Relaxed structures from a DFT study of the etch step HBr(g) → Br (on 1 Ga) + H (on 1 O) (HBr splitting its H-Br bond, starting over Zn and O) on amorphous InGaZnO4 with 6.9 OH per nm²

They can include metastable forms and reference structures, such as a clean host or a free molecule. Learned potentials proposed many of the starting structures, and made any amorphous part.

A slab (BrGa12H15In12O55Zn12), relaxed in r2SCAN+rVV10 with the first 49 atoms held:
107
Lattice="10.829 0 0 0.3179 10.7511 0 0 0 27.5" pbc="T T F"
H 6.159 1.301 6.038
H 9.985 6.903 6
O 6.706 1.677 6.732
H 1.831 8.44 6.737
O 10.09 6.826 6.95
O 8.868 9.608 7.05
H 6.772 5.285 7.134
O 2.513 8.651 7.381
H 3.297 10.146 7.561
Zn 3.717 7.121 7.902
Zn 6.086 3.032 8.03
O 6.423 4.947 7.963
O 2.601 5.678 8.016
In 7.698 0.346 8.124
Zn 0.766 6.134 8.088
Ga 9.493 8.29 8.071
O 3.888 10.652 8.162
O 5.386 7.717 8.442
O 4.489 2.702 9.114
O 0.259 7.92 9.051
O 1.716 3.176 9.243
Zn 1.709 9.127 9.236
Ga 4.83 9.322 9.173
O 7.258 2.042 9.269
In 2.622 1.39 9.402
H 9.552 5.044 9.396
O 10.501 5.272 9.447
O 6.345 10.305 9.376
O 8.415 7.617 9.45
In 3.377 4.463 9.578
In 6.727 6.307 9.645
O 9.246 10.389 9.787
O 0.994 0.127 9.881
O 3.435 8.629 10.243
In 5.629 1.426 10.6
O 8.09 4.944 10.619
O 4.987 5.459 10.582
Ga 10.218 0.599 10.681
O 9.913 2.411 10.734
Zn 8.079 2.971 10.749
In 10.23 7.105 10.838
In 7.68 9.351 10.783
In 0.573 3.853 10.89
O 3.678 0.929 11.12
O 2.184 5.177 11.183
Zn 4.381 7.154 11.381
O 6.287 7.765 11.385
O 6.467 2.804 11.964
Zn 2.419 8.977 11.968
O 0.575 8.514 11.82
O 6.596 0.09 11.982
O 1.497 2.347 12.23
O 10.413 5.544 12.217
Zn 5.704 4.604 12.277
O 8.777 8.316 12.418
O 9.975 0.318 12.517
Ga 8.694 4.972 12.451
Ga 2.892 1.229 12.849
O 3.271 7.339 12.888
Ga 7.139 7.565 13.107
Ga 10.296 9.31 13.063
O 8.91 3.298 13.208
O 7.191 5.73 13.209
In 2.294 5.442 13.281
O 3.019 10.162 13.291
In 6.498 1.313 13.571
In 10.7 2.083 13.559
O 4.269 4.655 13.631
O 4.401 1.712 13.893
Zn 4.072 8.603 14.138
O 5.96 8.561 14.103
O 0.943 4.1 14.537
O 1.58 1.316 14.68
Ga 4.756 3.314 14.743
O 10.971 9.364 14.734
O 6.582 2.965 14.987
Ga 8.391 3.355 15.028
O 1.553 6.497 15
Zn 1.868 10.191 14.985
O 7.149 0.008 15.119
O 9.488 1.912 15.368
H 1.917 7.319 15.375
O 8.222 7.89 15.352
O 9.141 4.948 15.494
H 7.914 0.344 15.612
Ga 6.847 9.076 15.639
Ga 0.208 5.446 15.79
O 3.023 8.824 15.777
In 1.658 2.781 16.093
Zn 10.046 8.619 16.185
O 3.729 3.324 16.319
Ga 8.449 6.385 16.427
H 3.621 9.002 16.518
H 3.841 4.106 16.872
O 10.218 6.827 16.851
O 5.814 9.012 17.105
Zn 9.79 1.255 17.164
O 0.915 4.403 17.244
O 9.462 10.163 17.246
O 0.935 1.317 17.455
O 6.991 6.206 17.462
H 5.949 8.145 17.518
H 0.224 4.183 17.89
H 7.08 5.465 18.072
H 9.025 9.963 18.079
H 1.136 1.458 18.385
Br 8.785 2.956 18.507

A slab (BrGa12H15In12O55Zn12), relaxed in r2SCAN+rVV10 with the first 49 atoms held:
107
Lattice="10.829 0 0 0.3179 10.7511 0 0 0 27.5" pbc="T T F"
H 6.159 1.301 6.038
H 9.985 6.903 6
O 6.706 1.677 6.732
H 1.831 8.44 6.737
O 10.09 6.826 6.95
O 8.868 9.608 7.05
H 6.772 5.285 7.134
O 2.513 8.651 7.381
H 3.297 10.146 7.561
Zn 3.717 7.121 7.902
Zn 6.086 3.032 8.03
O 6.423 4.947 7.963
O 2.601 5.678 8.016
In 7.698 0.346 8.124
Zn 0.766 6.134 8.088
Ga 9.493 8.29 8.071
O 3.888 10.652 8.162
O 5.386 7.717 8.442
O 4.489 2.702 9.114
O 0.259 7.92 9.051
O 1.716 3.176 9.243
Zn 1.709 9.127 9.236
Ga 4.83 9.322 9.173
O 7.258 2.042 9.269
In 2.622 1.39 9.402
H 9.552 5.044 9.396
O 10.501 5.272 9.447
O 6.345 10.305 9.376
O 8.415 7.617 9.45
In 3.377 4.463 9.578
In 6.727 6.307 9.645
O 9.246 10.389 9.787
O 0.994 0.127 9.881
O 3.435 8.629 10.243
In 5.629 1.426 10.6
O 8.09 4.944 10.619
O 4.987 5.459 10.582
Ga 10.218 0.599 10.681
O 9.913 2.411 10.734
Zn 8.079 2.971 10.749
In 10.23 7.105 10.838
In 7.68 9.351 10.783
In 0.573 3.853 10.89
O 3.678 0.929 11.12
O 2.184 5.177 11.183
Zn 4.381 7.154 11.381
O 6.287 7.765 11.385
O 6.467 2.804 11.964
Zn 2.419 8.977 11.968
O 0.568 8.513 11.836
O 6.567 0.078 11.97
O 1.504 2.343 12.229
O 10.413 5.537 12.211
Zn 5.703 4.603 12.273
O 8.766 8.309 12.443
O 9.981 0.319 12.519
Ga 8.699 4.963 12.457
Ga 2.905 1.229 12.855
O 3.297 7.347 12.901
Ga 7.117 7.551 13.085
Ga 10.284 9.313 13.082
O 8.918 3.288 13.223
O 7.193 5.723 13.209
In 2.31 5.444 13.282
O 3.04 10.156 13.288
In 6.528 1.321 13.552
In 10.717 2.08 13.567
O 4.282 4.649 13.634
O 4.426 1.711 13.893
Zn 4.116 8.624 14.144
O 6.016 8.542 14.158
O 0.974 4.088 14.538
O 1.594 1.301 14.678
Ga 4.789 3.312 14.747
O 10.947 9.376 14.759
O 7.786 10.725 14.888
O 6.609 2.944 15.001
Ga 8.414 3.361 15.048
O 1.515 6.523 14.954
Zn 1.868 10.167 14.972
H 8.237 0.411 15.304
O 9.496 1.893 15.389
H 1.922 7.309 15.36
O 9.169 4.958 15.491
O 8.221 7.917 15.612
Ga 6.943 9.203 15.618
Ga 0.227 5.435 15.794
O 3.028 8.804 15.766
In 1.71 2.774 16.088
Zn 10.087 8.585 16.241
O 3.777 3.316 16.329
H 3.627 9.055 16.485
Ga 8.477 6.338 16.555
O 5.688 9.595 16.845
H 3.901 4.095 16.884
O 10.267 6.785 16.904
Zn 9.855 1.229 17.179
O 0.971 4.396 17.235
O 9.598 10.129 17.357
H 5.944 10.3 17.446
O 1.008 1.321 17.463
O 7.08 5.85 17.55
H 0.302 4.191 17.908
H 7.292 5.043 18.034
H 9.375 9.909 18.265
H 1.185 1.503 18.392
Br 8.887 2.894 18.592

A slab (BrGa12H15In12O55Zn12), relaxed in r2SCAN+rVV10 with the first 49 atoms held:
107
Lattice="10.829 0 0 0.3179 10.7511 0 0 0 27.5" pbc="T T F"
H 6.159 1.301 6.038
H 9.985 6.903 6
O 6.706 1.677 6.732
H 1.831 8.44 6.737
O 10.09 6.826 6.95
O 8.868 9.608 7.05
H 6.772 5.285 7.134
O 2.513 8.651 7.381
H 3.297 10.146 7.561
Zn 3.717 7.121 7.902
Zn 6.086 3.032 8.03
O 6.423 4.947 7.963
O 2.601 5.678 8.016
In 7.698 0.346 8.124
Zn 0.766 6.134 8.088
Ga 9.493 8.29 8.071
O 3.888 10.652 8.162
O 5.386 7.717 8.442
O 4.489 2.702 9.114
O 0.259 7.92 9.051
O 1.716 3.176 9.243
Zn 1.709 9.127 9.236
Ga 4.83 9.322 9.173
O 7.258 2.042 9.269
In 2.622 1.39 9.402
H 9.552 5.044 9.396
O 10.501 5.272 9.447
O 6.345 10.305 9.376
O 8.415 7.617 9.45
In 3.377 4.463 9.578
In 6.727 6.307 9.645
O 9.246 10.389 9.787
O 0.994 0.127 9.881
O 3.435 8.629 10.243
In 5.629 1.426 10.6
O 8.09 4.944 10.619
O 4.987 5.459 10.582
Ga 10.218 0.599 10.681
O 9.913 2.411 10.734
Zn 8.079 2.971 10.749
In 10.23 7.105 10.838
In 7.68 9.351 10.783
In 0.573 3.853 10.89
O 3.678 0.929 11.12
O 2.184 5.177 11.183
Zn 4.381 7.154 11.381
O 6.287 7.765 11.385
O 6.467 2.804 11.964
Zn 2.419 8.977 11.968
O 0.583 8.507 11.822
O 6.574 0.082 11.972
O 1.499 2.347 12.228
O 10.411 5.536 12.217
Zn 5.7 4.608 12.278
O 8.787 8.313 12.395
O 9.981 0.317 12.515
Ga 8.694 4.958 12.456
Ga 2.895 1.23 12.849
O 3.286 7.341 12.903
Ga 7.158 7.561 13.112
Ga 10.297 9.308 13.057
O 8.912 3.286 13.229
O 7.191 5.724 13.207
In 2.29 5.443 13.284
O 3.047 10.155 13.288
In 6.491 1.322 13.548
In 10.707 2.08 13.563
O 4.261 4.646 13.631
O 4.402 1.712 13.898
Zn 4.119 8.615 14.132
O 6.01 8.584 14.135
O 0.932 4.071 14.551
O 1.591 1.308 14.669
O 10.986 9.376 14.722
Ga 4.762 3.316 14.752
O 7.386 0.034 14.966
O 6.578 2.944 14.994
O 1.508 6.482 14.991
Zn 1.888 10.182 14.97
Ga 8.385 3.313 15.05
O 8.309 7.873 15.25
H 8.203 0.454 15.31
O 9.46 1.835 15.368
H 1.906 7.288 15.366
O 9.123 4.897 15.539
Ga 7.035 9.155 15.562
Ga 0.187 5.401 15.812
O 3.026 8.79 15.759
In 1.679 2.759 16.103
Zn 10.124 8.543 16.156
O 3.744 3.307 16.328
Ga 8.411 6.372 16.396
H 3.569 8.962 16.538
H 3.909 4.043 16.929
O 10.188 6.778 16.865
O 6.023 9.115 17.056
Zn 9.831 1.154 17.158
O 0.901 4.357 17.261
O 6.898 6.131 17.309
O 9.538 10.046 17.283
O 0.997 1.246 17.428
H 6.47 6.983 17.472
H 6.266 9.792 17.695
H 0.204 4.113 17.895
H 9.366 9.802 18.196
H 1.145 1.423 18.364
Br 8.91 2.79 18.594
